Relaxed surfaces of Ti3Si (P63/mmc)

Miller indices refer to the conventional cell with roughly a = 5.6 Å, c = 4.5 Å. A slab's termination, or an adsorbate's site, needn't be the most stable one. Unless it was free, the lattice is the bulk crystal's, which may come from another functional.

A (20-21) slab (8 Si and 24 Ti atoms), relaxed in RPBE:
32
Lattice="5.6948 0 0 2.8474 10.3561 0 0 0 21.6105" pbc="T T F"
Ti 5.695 4.029 7.388
Ti 4.242 9.408 7.448
Ti 7.148 9.408 7.448
Si 2.847 4.287 7.457
Ti 2.847 1.571 7.714
Si 5.695 1.379 7.822
Ti 4.291 6.505 7.813
Ti 7.099 6.505 7.813
Ti 1.374 3.086 9.511
Ti 4.321 3.086 9.511
Si 2.847 8.22 9.493
Ti 5.695 8.2 9.569
Ti 1.398 0.215 9.93
Ti 4.297 0.215 9.93
Si 5.695 5.437 9.878
Ti 2.847 5.525 9.907
Ti 2.847 1.789 11.704
Si 5.695 1.877 11.732
Ti 4.297 7.099 11.68
Ti 7.093 7.099 11.68
Ti 2.847 9.47 12.041
Ti 1.374 4.228 12.099
Ti 4.321 4.228 12.099
Si 5.695 9.45 12.118
Ti 1.404 0.809 13.797
Ti 4.291 0.809 13.797
Si 5.695 5.935 13.789
Ti 2.847 5.743 13.896
Si 2.847 3.027 14.153
Ti 5.695 3.285 14.222
Ti 4.3 8.262 14.163
Ti 7.089 8.262 14.163

A (20-21) slab with O added as an adsorbate (1 O, 16 Si and 48 Ti atoms), relaxed in RPBE with the first 32 atoms held:
65
Lattice="2.8474 10.3561 0 -11.3895 0 0 0 0 21.6105" pbc="T T F"
Ti -5.695 4.029 6.138
Ti 0 4.029 6.138
Si -8.542 4.287 6.207
Si -2.847 4.287 6.207
Ti -7.148 9.408 6.198
Ti -4.242 9.408 6.198
Ti -1.453 9.408 6.198
Ti 1.453 9.408 6.198
Ti -8.542 1.571 6.464
Ti -2.847 1.571 6.464
Si -5.695 1.379 6.572
Si 0 1.379 6.572
Ti -7.099 6.505 6.563
Ti -4.291 6.505 6.563
Ti -1.404 6.505 6.563
Ti 1.404 6.505 6.563
Si -8.542 8.22 8.243
Si -2.847 8.22 8.243
Ti -10.016 3.086 8.261
Ti -7.068 3.086 8.261
Ti -4.321 3.086 8.261
Ti -1.374 3.086 8.261
Ti -5.695 8.2 8.319
Ti 0 8.2 8.319
Si -5.695 5.437 8.628
Si 0 5.437 8.628
Ti -9.992 0.215 8.68
Ti -7.093 0.215 8.68
Ti -4.297 0.215 8.68
Ti -1.398 0.215 8.68
Ti -8.542 5.525 8.657
Ti -2.847 5.525 8.657
Ti -2.854 1.792 10.449
Ti -7.109 7.086 10.447
Ti -4.298 7.1 10.427
Ti -1.398 7.099 10.426
Ti 1.412 7.087 10.446
Ti -8.535 1.803 10.453
Si -5.699 1.881 10.489
Si 0.006 1.886 10.478
Ti -7.087 4.242 10.846
Ti -4.324 4.235 10.837
Ti -1.371 4.23 10.843
Ti -8.542 9.475 10.809
Ti -2.845 9.476 10.787
Ti -9.991 4.237 10.853
Si -5.688 9.449 10.869
Si -0.005 9.448 10.871
Ti -9.969 0.822 12.524
Ti -4.283 0.793 12.548
Ti -1.416 0.83 12.522
Si -5.665 5.932 12.53
Si -0.029 5.936 12.528
Ti -7.108 0.786 12.552
Ti -2.848 5.729 12.658
Si -8.534 3.031 12.923
Si -2.854 3.032 12.904
Ti -8.532 5.706 12.907
Ti -4.258 8.241 12.932
Ti -1.43 8.245 12.93
Ti -7.086 8.267 12.948
Ti 1.401 8.269 12.948
Ti -5.702 3.292 12.96
Ti 0.01 3.303 12.969
O -8.539 7.41 13.907

A (20-21) slab with O added as an adsorbate (1 O, 16 Si and 48 Ti atoms), relaxed in RPBE with the first 32 atoms held:
65
Lattice="2.8474 10.3561 0 -11.3895 0 0 0 0 21.6105" pbc="T T F"
Ti -5.695 4.029 6.138
Ti 0 4.029 6.138
Si -8.542 4.287 6.207
Si -2.847 4.287 6.207
Ti -7.148 9.408 6.198
Ti -4.242 9.408 6.198
Ti -1.453 9.408 6.198
Ti 1.453 9.408 6.198
Ti -8.542 1.571 6.464
Ti -2.847 1.571 6.464
Si -5.695 1.379 6.572
Si 0 1.379 6.572
Ti -7.099 6.505 6.563
Ti -4.291 6.505 6.563
Ti -1.404 6.505 6.563
Ti 1.404 6.505 6.563
Si -8.542 8.22 8.243
Si -2.847 8.22 8.243
Ti -10.016 3.086 8.261
Ti -7.068 3.086 8.261
Ti -4.321 3.086 8.261
Ti -1.374 3.086 8.261
Ti -5.695 8.2 8.319
Ti 0 8.2 8.319
Si -5.695 5.437 8.628
Si 0 5.437 8.628
Ti -9.992 0.215 8.68
Ti -7.093 0.215 8.68
Ti -4.297 0.215 8.68
Ti -1.398 0.215 8.68
Ti -8.542 5.525 8.657
Ti -2.847 5.525 8.657
Ti -8.561 1.804 10.444
Ti -2.827 1.799 10.442
Ti -7.089 7.095 10.43
Ti -4.294 7.105 10.412
Ti -1.402 7.103 10.411
Ti 1.393 7.093 10.43
Si -5.695 1.872 10.479
Si 0.002 1.878 10.481
Ti -4.318 4.227 10.838
Ti -1.373 4.229 10.839
Ti -8.542 9.469 10.784
Ti -2.847 9.455 10.821
Ti -10.012 4.232 10.854
Ti -7.069 4.231 10.852
Si -5.707 9.453 10.868
Si 0.012 9.451 10.867
Ti -7.106 0.777 12.542
Ti -4.28 0.777 12.541
Ti -1.4 0.801 12.548
Si -5.672 5.936 12.539
Si -0.021 5.934 12.54
Ti -9.987 0.804 12.55
Ti -8.535 5.721 12.644
Ti -2.852 5.706 12.644
Si -8.526 3.004 12.909
Si -2.861 3.003 12.909
Ti -5.686 3.276 12.944
Ti -4.325 8.237 12.91
Ti -1.363 8.238 12.91
Ti -7.116 8.263 12.902
Ti 1.422 8.261 12.904
Ti -0.005 3.273 12.962
O -2.846 9.688 13.091

A (20-21) slab (8 Si and 24 Ti atoms), relaxed in r2SCAN:
32
Lattice="5.6296 0 0 2.8148 10.2396 0 0 0 21.5339" pbc="T T F"
Ti 5.63 3.984 7.38
Ti 4.191 9.307 7.436
Ti 7.068 9.307 7.436
Si 2.815 4.24 7.458
Ti 2.815 1.536 7.727
Si 5.63 1.361 7.816
Ti 4.246 6.437 7.813
Ti 7.013 6.437 7.813
Ti 1.354 3.053 9.486
Ti 4.276 3.053 9.486
Si 2.815 8.127 9.463
Ti 5.63 8.122 9.549
Si 5.63 5.38 9.849
Ti 1.374 0.212 9.914
Ti 4.255 0.212 9.914
Ti 2.815 5.462 9.88
Ti 4.255 7.023 11.62
Ti 7.004 7.023 11.62
Ti 2.815 1.773 11.654
Si 5.63 1.855 11.685
Ti 1.354 4.182 12.048
Ti 4.276 4.182 12.048
Ti 2.815 9.353 11.985
Si 5.63 9.347 12.071
Ti 1.383 0.798 13.721
Ti 4.246 0.798 13.721
Si 5.63 5.874 13.718
Ti 2.815 5.699 13.807
Si 2.815 2.995 14.076
Ti 4.253 8.168 14.097
Ti 7.006 8.168 14.097
Ti 5.63 3.251 14.154

A (20-21) slab with O added as an adsorbate (1 O, 8 Si and 24 Ti atoms), relaxed in r2SCAN with the first 16 atoms held:
33
Lattice="5.6296 0 0 2.8148 10.2396 0 0 0 21.5339" pbc="T T F"
Ti 5.63 3.984 6.13
Si 2.815 4.24 6.208
Ti 4.191 9.307 6.186
Ti 7.068 9.307 6.186
Ti 2.815 1.536 6.477
Si 5.63 1.361 6.566
Ti 4.246 6.437 6.563
Ti 7.013 6.437 6.563
Ti 1.354 3.053 8.236
Ti 4.276 3.053 8.236
Si 2.815 8.127 8.213
Ti 5.63 8.122 8.299
Si 5.63 5.38 8.599
Ti 2.815 5.462 8.63
Ti 1.374 0.212 8.664
Ti 4.255 0.212 8.664
Ti 2.814 1.805 10.378
Si 5.629 1.852 10.424
Ti 4.256 7.027 10.351
Ti 7.004 7.027 10.352
Ti 1.352 4.185 10.789
Ti 4.275 4.185 10.788
Ti 2.813 9.337 10.768
Si 5.629 9.352 10.812
Ti 1.396 0.769 12.452
Ti 4.233 0.769 12.452
Si 5.629 5.871 12.469
Ti 2.813 5.653 12.554
Si 2.814 2.956 12.835
Ti 4.261 8.138 12.836
Ti 6.993 8.139 12.835
Ti 5.628 3.233 12.869
O 2.814 9.583 12.992

A (20-21) slab with O added as an adsorbate (1 O, 8 Si and 24 Ti atoms), relaxed in r2SCAN with the first 16 atoms held:
33
Lattice="5.6296 0 0 2.8148 10.2396 0 0 0 21.5339" pbc="T T F"
Ti 5.63 3.984 6.13
Si 2.815 4.24 6.208
Ti 4.191 9.307 6.186
Ti 7.068 9.307 6.186
Ti 2.815 1.536 6.477
Si 5.63 1.361 6.566
Ti 4.246 6.437 6.563
Ti 7.013 6.437 6.563
Ti 1.354 3.053 8.236
Ti 4.276 3.053 8.236
Si 2.815 8.127 8.213
Ti 5.63 8.122 8.299
Si 5.63 5.38 8.599
Ti 2.815 5.462 8.63
Ti 1.374 0.212 8.664
Ti 4.255 0.212 8.664
Ti 2.815 1.8 10.411
Si 5.63 1.871 10.441
Ti 4.233 7.008 10.392
Ti 7.026 7.008 10.392
Ti 2.815 9.372 10.75
Ti 1.373 4.205 10.783
Ti 4.257 4.205 10.783
Si 5.63 9.345 10.821
Ti 1.409 0.792 12.459
Ti 4.221 0.792 12.459
Si 5.63 5.87 12.462
Si 2.815 3.001 12.866
Ti 5.63 3.274 12.887
Ti 2.815 5.632 12.874
Ti 4.23 8.174 12.888
Ti 7.029 8.174 12.888
O 2.815 7.311 13.845

A (0001) slab (4 Si and 12 Ti atoms), relaxed in RPBE:
16
Lattice="5.6948 0 0 -2.8474 4.9318 0 0 0 21.5298" pbc="T T F"
Si 2.847 1.644 7.26
Ti 0 1.713 7.425
Ti -1.364 4.075 7.425
Ti 1.364 4.075 7.425
Ti 1.463 0.845 9.589
Ti 4.232 0.845 9.589
Ti 2.847 3.243 9.589
Si 0 3.288 9.636
Si 2.847 1.644 11.894
Ti 0 1.689 11.941
Ti -1.385 4.087 11.941
Ti 1.385 4.087 11.941
Ti 1.483 0.856 14.105
Ti 4.211 0.856 14.105
Ti 2.847 3.219 14.105
Si 0 3.288 14.27

A (0001) slab with O added as an adsorbate (1 O, 12 Si and 36 Ti atoms), relaxed in RPBE with the first 24 atoms held:
49
Lattice="0 9.8636 0 -8.5421 4.9318 0 0 0 21.5298" pbc="T T F"
Si -2.847 1.644 6.01
Si -5.695 6.576 6.01
Si 0 6.576 6.01
Ti 0 1.713 6.175
Ti -7.059 4.075 6.175
Ti -4.331 4.075 6.175
Ti -1.364 4.075 6.175
Ti -2.847 6.645 6.175
Ti -7.178 9.007 6.175
Ti -4.211 9.007 6.175
Ti -1.483 9.007 6.175
Ti -5.695 11.576 6.175
Ti -1.463 0.845 8.339
Ti -2.847 3.243 8.339
Ti -7.079 5.776 8.339
Ti -4.31 5.776 8.339
Ti -1.385 5.776 8.339
Ti -5.695 8.175 8.339
Ti 0 8.175 8.339
Ti -7.158 10.708 8.339
Ti -4.232 10.708 8.339
Si -5.695 3.288 8.386
Si 0 3.288 8.386
Si -2.847 8.22 8.386
Ti -0.014 1.68 10.673
Ti -7.08 4.104 10.673
Ti -4.309 4.104 10.673
Ti -1.4 4.08 10.673
Si -5.695 6.599 10.664
Ti -2.833 6.611 10.673
Ti -7.168 9.013 10.706
Ti -4.221 9.013 10.706
Ti -1.447 9.011 10.673
Si -8.522 11.496 10.664
Si -2.867 11.496 10.664
Ti -5.695 11.565 10.706
Ti -2.864 3.23 12.858
Ti -7.077 5.797 12.858
Ti -4.313 5.797 12.858
Ti -1.365 5.768 12.858
Ti -5.695 8.203 12.931
Ti -7.133 10.694 12.931
Ti -4.257 10.694 12.931
Ti -1.482 10.7 12.858
Ti -8.525 13.094 12.858
Si -0.076 3.244 12.963
Si -5.695 3.375 12.963
Si -2.772 8.176 12.963
O -5.695 9.864 13.947

A (0001) slab with O added as an adsorbate (1 O, 12 Si and 36 Ti atoms), relaxed in RPBE with the first 24 atoms held:
49
Lattice="0 9.8636 0 -8.5421 4.9318 0 0 0 21.5298" pbc="T T F"
Si -2.847 1.644 6.01
Si -5.695 6.576 6.01
Si 0 6.576 6.01
Ti 0 1.713 6.175
Ti -7.059 4.075 6.175
Ti -4.331 4.075 6.175
Ti -1.364 4.075 6.175
Ti -2.847 6.645 6.175
Ti -7.178 9.007 6.175
Ti -4.211 9.007 6.175
Ti -1.483 9.007 6.175
Ti -5.695 11.576 6.175
Ti -1.463 0.845 8.339
Ti -2.847 3.243 8.339
Ti -7.079 5.776 8.339
Ti -4.31 5.776 8.339
Ti -1.385 5.776 8.339
Ti -5.695 8.175 8.339
Ti 0 8.175 8.339
Ti -7.158 10.708 8.339
Ti -4.232 10.708 8.339
Si -5.695 3.288 8.386
Si 0 3.288 8.386
Si -2.847 8.22 8.386
Si -2.847 1.644 10.63
Si 0 6.576 10.63
Ti -7.083 4.106 10.678
Ti -4.306 4.106 10.678
Ti -1.378 4.083 10.694
Ti -8.528 6.608 10.678
Si -5.695 6.576 10.691
Ti -2.862 6.608 10.678
Ti -7.139 9.013 10.678
Ti -4.25 9.013 10.678
Ti -1.47 9.015 10.694
Ti -5.695 11.56 10.694
Ti -1.468 0.88 12.85
Ti -2.876 3.221 12.85
Ti -1.38 5.812 12.85
Ti -7.191 10.695 12.85
Ti -4.199 10.695 12.85
Ti -8.514 13.084 12.85
Si -0.047 3.315 12.959
Ti -7.088 5.771 12.97
Ti -4.301 5.771 12.97
Ti -5.695 8.185 12.97
Si -2.801 8.247 12.959
Si -5.695 13.098 12.959
O -5.695 6.576 14.079

A (20-21) slab with Cl added as an adsorbate (1 Cl, 16 Si and 48 Ti atoms), relaxed in RPBE with the first 32 atoms held:
65
Lattice="2.8474 10.3561 0 -11.3895 0 0 0 0 21.6105" pbc="T T F"
Ti -5.695 4.029 6.138
Ti 0 4.029 6.138
Si -8.542 4.287 6.207
Si -2.847 4.287 6.207
Ti -7.148 9.408 6.198
Ti -4.242 9.408 6.198
Ti -1.453 9.408 6.198
Ti 1.453 9.408 6.198
Ti -8.542 1.571 6.464
Ti -2.847 1.571 6.464
Si -5.695 1.379 6.572
Si 0 1.379 6.572
Ti -7.099 6.505 6.563
Ti -4.291 6.505 6.563
Ti -1.404 6.505 6.563
Ti 1.404 6.505 6.563
Si -8.542 8.22 8.243
Si -2.847 8.22 8.243
Ti -10.016 3.086 8.261
Ti -7.068 3.086 8.261
Ti -4.321 3.086 8.261
Ti -1.374 3.086 8.261
Ti -5.695 8.2 8.319
Ti 0 8.2 8.319
Si -5.695 5.437 8.628
Si 0 5.437 8.628
Ti -9.992 0.215 8.68
Ti -7.093 0.215 8.68
Ti -4.297 0.215 8.68
Ti -1.398 0.215 8.68
Ti -8.542 5.525 8.657
Ti -2.847 5.525 8.657
Ti -7.1 7.093 10.433
Ti -4.293 7.093 10.434
Ti -1.399 7.099 10.413
Ti 1.403 7.099 10.414
Ti -8.547 1.779 10.458
Ti -2.842 1.78 10.492
Si -5.692 1.869 10.488
Si -0.002 1.876 10.492
Ti -7.07 4.221 10.845
Ti -4.318 4.223 10.836
Ti -1.374 4.233 10.849
Ti -8.542 9.481 10.794
Ti -2.847 9.476 10.793
Ti -10.017 4.232 10.858
Si -5.696 9.441 10.872
Si 0 9.437 10.852
Ti -9.983 0.799 12.55
Ti -7.101 0.8 12.548
Si -5.695 5.926 12.531
Si -0.001 5.947 12.543
Ti -4.316 0.817 12.612
Ti -1.378 0.817 12.615
Ti -8.495 5.723 12.652
Ti -2.896 5.729 12.651
Si -8.544 3.018 12.903
Si -2.846 3.037 12.907
Ti -7.092 8.237 12.913
Ti -4.303 8.239 12.914
Ti -1.414 8.249 12.905
Ti 1.412 8.248 12.904
Ti -5.679 3.273 12.957
Ti -0.015 3.275 12.962
Cl 0 9.788 14.453

A (20-21) slab with Cl added as an adsorbate (1 Cl, 16 Si and 48 Ti atoms), relaxed in RPBE with the first 32 atoms held:
65
Lattice="2.8474 10.3561 0 -11.3895 0 0 0 0 21.6105" pbc="T T F"
Ti -5.695 4.029 6.138
Ti 0 4.029 6.138
Si -8.542 4.287 6.207
Si -2.847 4.287 6.207
Ti -7.148 9.408 6.198
Ti -4.242 9.408 6.198
Ti -1.453 9.408 6.198
Ti 1.453 9.408 6.198
Ti -8.542 1.571 6.464
Ti -2.847 1.571 6.464
Si -5.695 1.379 6.572
Si 0 1.379 6.572
Ti -7.099 6.505 6.563
Ti -4.291 6.505 6.563
Ti -1.404 6.505 6.563
Ti 1.404 6.505 6.563
Si -8.542 8.22 8.243
Si -2.847 8.22 8.243
Ti -10.016 3.086 8.261
Ti -7.068 3.086 8.261
Ti -4.321 3.086 8.261
Ti -1.374 3.086 8.261
Ti -5.695 8.2 8.319
Ti 0 8.2 8.319
Si -5.695 5.437 8.628
Si 0 5.437 8.628
Ti -9.992 0.215 8.68
Ti -7.093 0.215 8.68
Ti -4.297 0.215 8.68
Ti -1.398 0.215 8.68
Ti -8.542 5.525 8.657
Ti -2.847 5.525 8.657
Ti -8.53 1.792 10.438
Ti -7.099 7.091 10.448
Ti -4.295 7.102 10.425
Ti -1.399 7.099 10.425
Ti 1.404 7.091 10.449
Ti -2.86 1.794 10.45
Si -5.695 1.883 10.485
Si 0.001 1.876 10.477
Ti -4.314 4.237 10.838
Ti -1.381 4.228 10.842
Ti -8.541 9.455 10.808
Ti -2.847 9.477 10.782
Ti -10.009 4.23 10.858
Ti -7.074 4.239 10.854
Si -5.687 9.45 10.866
Si -0.008 9.45 10.866
Ti -9.963 0.818 12.512
Ti -7.102 0.801 12.543
Ti -4.292 0.796 12.545
Ti -1.42 0.814 12.514
Si -5.675 5.933 12.535
Si -0.019 5.93 12.532
Ti -2.847 5.716 12.656
Ti -8.542 5.675 12.751
Si -8.538 3.033 12.894
Si -2.852 3.024 12.914
Ti -7.041 8.277 12.941
Ti -4.282 8.266 12.909
Ti -1.412 8.262 12.907
Ti 1.347 8.274 12.94
Ti -5.67 3.286 12.959
Ti -0.025 3.287 12.964
Cl -8.543 7.403 14.749

A (20-21) slab with Cl added as an adsorbate (1 Cl, 16 Si and 48 Ti atoms), relaxed in RPBE with the first 32 atoms held:
65
Lattice="2.8474 10.3561 0 -11.3895 0 0 0 0 21.6105" pbc="T T F"
Ti -5.695 4.029 6.138
Ti 0 4.029 6.138
Si -8.542 4.287 6.207
Si -2.847 4.287 6.207
Ti -7.148 9.408 6.198
Ti -4.242 9.408 6.198
Ti -1.453 9.408 6.198
Ti 1.453 9.408 6.198
Ti -8.542 1.571 6.464
Ti -2.847 1.571 6.464
Si -5.695 1.379 6.572
Si 0 1.379 6.572
Ti -7.099 6.505 6.563
Ti -4.291 6.505 6.563
Ti -1.404 6.505 6.563
Ti 1.404 6.505 6.563
Si -8.542 8.22 8.243
Si -2.847 8.22 8.243
Ti -10.016 3.086 8.261
Ti -7.068 3.086 8.261
Ti -4.321 3.086 8.261
Ti -1.374 3.086 8.261
Ti -5.695 8.2 8.319
Ti 0 8.2 8.319
Si -5.695 5.437 8.628
Si 0 5.437 8.628
Ti -9.992 0.215 8.68
Ti -7.093 0.215 8.68
Ti -4.297 0.215 8.68
Ti -1.398 0.215 8.68
Ti -8.542 5.525 8.657
Ti -2.847 5.525 8.657
Ti -7.104 7.088 10.426
Ti -4.309 7.09 10.428
Ti -1.398 7.097 10.429
Ti 1.395 7.095 10.415
Ti -8.553 1.779 10.466
Ti -2.834 1.785 10.459
Si -5.69 1.868 10.48
Si 0.005 1.871 10.504
Ti -9.999 4.236 10.834
Ti -7.06 4.216 10.85
Ti -1.359 4.239 10.844
Ti -8.537 9.488 10.767
Ti -2.844 9.456 10.79
Ti -4.306 4.215 10.855
Si -5.703 9.444 10.894
Si 0.017 9.45 10.89
Ti -7.096 0.789 12.54
Ti -4.283 0.798 12.541
Si -5.702 5.93 12.546
Si 0.031 5.943 12.544
Ti -9.978 0.773 12.639
Ti -1.413 0.783 12.629
Ti -8.531 5.716 12.646
Ti -2.83 5.746 12.635
Si -8.54 3 12.914
Si -2.829 3.013 12.903
Ti 0.027 3.274 12.94
Ti -4.284 8.246 12.906
Ti -1.358 8.257 12.909
Ti 1.457 8.254 12.945
Ti -5.689 3.271 12.969
Ti -7.082 8.238 12.957
Cl -8.523 9.828 14.502

A (20-21) slab with OH added as an adsorbate (1 H, 1 O, 16 Si and 48 Ti atoms), relaxed in RPBE with the first 32 atoms held:
66
Lattice="2.8474 10.3561 0 -11.3895 0 0 0 0 21.6105" pbc="T T F"
Ti -5.695 4.029 6.138
Ti 0 4.029 6.138
Si -8.542 4.287 6.207
Si -2.847 4.287 6.207
Ti -7.148 9.408 6.198
Ti -4.242 9.408 6.198
Ti -1.453 9.408 6.198
Ti 1.453 9.408 6.198
Ti -8.542 1.571 6.464
Ti -2.847 1.571 6.464
Si -5.695 1.379 6.572
Si 0 1.379 6.572
Ti -7.099 6.505 6.563
Ti -4.291 6.505 6.563
Ti -1.404 6.505 6.563
Ti 1.404 6.505 6.563
Si -8.542 8.22 8.243
Si -2.847 8.22 8.243
Ti -10.016 3.086 8.261
Ti -7.068 3.086 8.261
Ti -4.321 3.086 8.261
Ti -1.374 3.086 8.261
Ti -5.695 8.2 8.319
Ti 0 8.2 8.319
Si -5.695 5.437 8.628
Si 0 5.437 8.628
Ti -9.992 0.215 8.68
Ti -7.093 0.215 8.68
Ti -4.297 0.215 8.68
Ti -1.398 0.215 8.68
Ti -8.542 5.525 8.657
Ti -2.847 5.525 8.657
Ti -7.085 7.095 10.435
Ti 1.39 7.095 10.435
Ti -8.55 1.793 10.452
Ti -2.839 1.795 10.455
Si -5.691 1.878 10.481
Si -0.002 1.876 10.487
Ti -4.279 7.083 10.459
Ti -1.419 7.082 10.46
Ti -10.013 4.23 10.836
Ti -7.071 4.225 10.841
Ti -4.303 4.232 10.849
Ti -1.387 4.236 10.842
Ti -8.54 9.467 10.783
Ti -2.847 9.466 10.797
Si -5.701 9.449 10.864
Si 0.007 9.448 10.862
Ti -9.981 0.788 12.547
Ti -7.115 0.813 12.526
Ti -4.275 0.803 12.528
Ti -1.407 0.779 12.549
Si -5.718 5.923 12.535
Si 0.026 5.92 12.537
Ti -8.541 5.721 12.652
Ti -2.837 5.638 12.822
Si -8.548 3.026 12.913
Si -2.84 3.02 12.928
Ti -0.004 3.275 12.949
Ti -7.1 8.259 12.92
Ti -4.315 8.283 12.901
Ti -1.37 8.279 12.903
Ti 1.415 8.254 12.921
Ti -5.689 3.281 12.956
O -2.845 7.415 14.123
H -2.846 7.378 15.094

A (20-21) slab with OH added as an adsorbate (1 H, 1 O, 16 Si and 48 Ti atoms), relaxed in RPBE with the first 32 atoms held:
66
Lattice="2.8474 10.3561 0 -11.3895 0 0 0 0 21.6105" pbc="T T F"
Ti -5.695 4.029 6.138
Ti 0 4.029 6.138
Si -8.542 4.287 6.207
Si -2.847 4.287 6.207
Ti -7.148 9.408 6.198
Ti -4.242 9.408 6.198
Ti -1.453 9.408 6.198
Ti 1.453 9.408 6.198
Ti -8.542 1.571 6.464
Ti -2.847 1.571 6.464
Si -5.695 1.379 6.572
Si 0 1.379 6.572
Ti -7.099 6.505 6.563
Ti -4.291 6.505 6.563
Ti -1.404 6.505 6.563
Ti 1.404 6.505 6.563
Si -8.542 8.22 8.243
Si -2.847 8.22 8.243
Ti -10.016 3.086 8.261
Ti -7.068 3.086 8.261
Ti -4.321 3.086 8.261
Ti -1.374 3.086 8.261
Ti -5.695 8.2 8.319
Ti 0 8.2 8.319
Si -5.695 5.437 8.628
Si 0 5.437 8.628
Ti -9.992 0.215 8.68
Ti -7.093 0.215 8.68
Ti -4.297 0.215 8.68
Ti -1.398 0.215 8.68
Ti -8.542 5.525 8.657
Ti -2.847 5.525 8.657
Ti -7.095 7.095 10.42
Ti -4.289 7.097 10.419
Ti -1.407 7.094 10.437
Ti 1.4 7.092 10.438
Ti -8.535 1.782 10.487
Ti -2.853 1.78 10.47
Si -5.699 1.878 10.5
Si 0.006 1.87 10.496
Ti -10.01 4.226 10.846
Ti -1.377 4.225 10.844
Si -5.695 9.434 10.799
Ti -8.535 9.477 10.793
Ti -2.854 9.485 10.792
Ti -7.066 4.237 10.863
Ti -4.321 4.238 10.863
Si 0 9.443 10.881
Si -0.001 5.934 12.542
Ti -9.982 0.815 12.605
Ti -7.099 0.814 12.61
Ti -4.301 0.796 12.565
Ti -1.393 0.796 12.56
Si -5.693 5.964 12.559
Ti -8.598 5.746 12.654
Ti -2.792 5.73 12.661
Si -8.539 3.042 12.908
Si -2.848 3.016 12.912
Ti -1.415 8.242 12.922
Ti 1.41 8.246 12.926
Ti -7.085 8.292 12.887
Ti -4.299 8.288 12.885
Ti -5.689 3.275 12.969
Ti -0.003 3.271 12.965
O -5.692 9.808 13.847
H -5.693 9.947 14.813

A (0001) slab with Cl added as an adsorbate (1 Cl, 12 Si and 36 Ti atoms), relaxed in RPBE with the first 24 atoms held:
49
Lattice="0 9.8636 0 -8.5421 4.9318 0 0 0 21.5298" pbc="T T F"
Si -2.847 1.644 6.01
Si -5.695 6.576 6.01
Si 0 6.576 6.01
Ti 0 1.713 6.175
Ti -7.059 4.075 6.175
Ti -4.331 4.075 6.175
Ti -1.364 4.075 6.175
Ti -2.847 6.645 6.175
Ti -7.178 9.007 6.175
Ti -4.211 9.007 6.175
Ti -1.483 9.007 6.175
Ti -5.695 11.576 6.175
Ti -1.463 0.845 8.339
Ti -2.847 3.243 8.339
Ti -7.079 5.776 8.339
Ti -4.31 5.776 8.339
Ti -1.385 5.776 8.339
Ti -5.695 8.175 8.339
Ti 0 8.175 8.339
Ti -7.158 10.708 8.339
Ti -4.232 10.708 8.339
Si -5.695 3.288 8.386
Si 0 3.288 8.386
Si -2.847 8.22 8.386
Si -5.695 6.584 10.646
Si -8.535 11.504 10.646
Si -2.854 11.503 10.646
Ti -0.005 1.685 10.682
Ti -7.081 4.093 10.682
Ti -4.309 4.094 10.682
Ti -1.391 4.085 10.682
Ti -2.843 6.617 10.682
Ti -7.16 9.017 10.723
Ti -4.23 9.018 10.722
Ti -1.457 9.017 10.682
Ti -5.694 11.555 10.722
Ti -2.856 3.218 12.847
Ti -7.063 5.796 12.847
Ti -4.327 5.796 12.848
Ti -1.359 5.781 12.847
Ti -1.488 10.713 12.847
Ti -8.534 13.082 12.848
Ti -5.694 8.121 12.891
Ti -7.203 10.735 12.891
Ti -4.186 10.735 12.89
Si -5.695 3.343 12.985
Si -0.048 3.26 12.985
Si -2.799 8.192 12.985
Cl -5.694 9.864 14.76

A (0001) slab with Cl added as an adsorbate (1 Cl, 12 Si and 36 Ti atoms), relaxed in RPBE with the first 24 atoms held:
49
Lattice="0 9.8636 0 -8.5421 4.9318 0 0 0 21.5298" pbc="T T F"
Si -2.847 1.644 6.01
Si -5.695 6.576 6.01
Si 0 6.576 6.01
Ti 0 1.713 6.175
Ti -7.059 4.075 6.175
Ti -4.331 4.075 6.175
Ti -1.364 4.075 6.175
Ti -2.847 6.645 6.175
Ti -7.178 9.007 6.175
Ti -4.211 9.007 6.175
Ti -1.483 9.007 6.175
Ti -5.695 11.576 6.175
Ti -1.463 0.845 8.339
Ti -2.847 3.243 8.339
Ti -7.079 5.776 8.339
Ti -4.31 5.776 8.339
Ti -1.385 5.776 8.339
Ti -5.695 8.175 8.339
Ti 0 8.175 8.339
Ti -7.158 10.708 8.339
Ti -4.232 10.708 8.339
Si -5.695 3.288 8.386
Si 0 3.288 8.386
Si -2.847 8.22 8.386
Si -2.847 1.644 10.641
Si 0 6.576 10.641
Ti -7.079 4.097 10.681
Ti -4.311 4.097 10.681
Ti -1.378 4.084 10.677
Ti -8.533 6.616 10.681
Si -5.695 6.576 10.699
Ti -2.856 6.616 10.681
Ti -7.149 9.014 10.681
Ti -4.24 9.014 10.681
Ti -1.469 9.016 10.677
Ti -5.695 11.56 10.677
Ti -2.844 3.23 12.842
Ti -1.372 5.78 12.842
Ti -0.004 8.162 12.842
Ti -7.167 10.718 12.842
Ti -4.223 10.718 12.842
Ti -1.476 10.711 12.842
Ti -7.09 5.77 12.947
Ti -4.299 5.77 12.947
Ti -5.695 8.187 12.947
Si -0.025 3.303 12.98
Si -2.822 8.234 12.98
Si -5.695 13.122 12.98
Cl -5.695 6.576 14.865
